Relaxed structures: In0.5Ga0.5As/In0.3125Ga0.6875As on InP(001)

Each layer is strained to the substrate's lattice, and an alloy is one quasirandom cell.

A superlattice of the two layers (As48Ga27In21), relaxed in r2SCAN:
96
Lattice="8.3226 0 0 0 8.3226 0 0 0 34.6349" pbc="T T T"
Ga 0.009 4.199 0.697
Ga 4.151 4.19 0.718
In 0.004 8.29 0.714
Ga 4.153 8.285 0.73
As 2.077 4.189 2.047
As 6.243 4.239 2.068
As 6.135 8.233 2.18
As 2.185 8.308 2.159
In 2.123 2.125 3.64
In 6.206 2.113 3.623
Ga 6.199 6.197 3.574
In 2.111 6.208 3.682
As 8.184 6.238 5.016
As 8.321 2.074 5.137
As 4.291 6.136 5.135
As 4.171 2.19 5.257
Ga 4.21 4.202 6.649
In 8.277 4.196 6.639
In 4.205 8.288 6.647
In 8.268 8.278 6.643
As 2.184 4.269 8.04
As 6.139 4.164 8.168
As 2.074 8.211 8.15
As 6.237 0.006 8.28
In 2.11 2.112 9.548
Ga 2.115 6.205 9.542
Ga 6.202 2.118 9.575
Ga 6.21 6.214 9.562
As 0 6.144 10.857
As 8.213 2.184 10.961
As 4.163 6.239 10.958
As 4.263 2.076 11.062
Ga 8.276 4.2 12.346
Ga 4.194 4.191 12.355
Ga 4.202 8.285 12.373
In 8.279 8.291 12.376
As 2.074 4.153 13.623
As 2.19 0.015 13.748
As 6.232 4.266 13.771
As 6.125 8.211 13.893
In 2.112 6.201 15.225
In 2.126 2.13 15.271
In 6.198 2.117 15.292
Ga 6.189 6.194 15.304
As 8.246 6.234 16.649
As 0.01 2.078 16.776
As 4.214 6.125 16.79
As 4.154 2.204 16.916
In 0.014 4.199 18.279
Ga 4.154 4.206 18.333
In 0.016 8.276 18.272
In 4.147 8.289 18.282
As 6.163 4.256 19.737
As 2.162 4.183 19.812
As 6.246 8.23 19.804
As 2.079 8.31 19.883
Ga 2.096 2.096 21.207
In 6.233 2.098 21.212
Ga 2.096 6.232 21.224
Ga 6.231 6.229 21.185
As 4.184 6.241 22.573
As 8.304 6.228 22.554
As 0.096 2.089 22.654
As 4.069 2.08 22.673
Ga 0.001 4.19 23.961
Ga 4.162 4.192 23.963
Ga 0.002 8.288 23.964
Ga 4.162 8.29 23.966
As 6.243 4.159 25.332
As 2.082 4.262 25.279
As 2.093 8.221 25.299
As 6.23 0.004 25.352
In 2.099 2.092 26.735
Ga 6.229 2.096 26.73
Ga 2.096 6.228 26.712
Ga 6.231 6.23 26.715
As 0.016 6.242 28.027
As 8.224 2.075 28.143
As 4.149 6.166 28.098
As 4.262 2.17 28.214
In 0.011 4.197 29.643
Ga 4.166 4.206 29.6
In 4.162 8.292 29.644
In 0.011 8.281 29.652
As 2.203 4.158 31.11
As 6.132 4.279 31.054
As 2.09 0.014 31.242
As 6.244 8.205 31.188
In 6.213 2.119 32.526
Ga 2.121 6.21 32.521
Ga 2.132 2.123 32.568
Ga 6.204 6.2 32.56
As 0.009 6.137 33.836
As 0.087 2.189 33.94
As 4.152 6.237 33.953
As 4.095 2.078 34.056
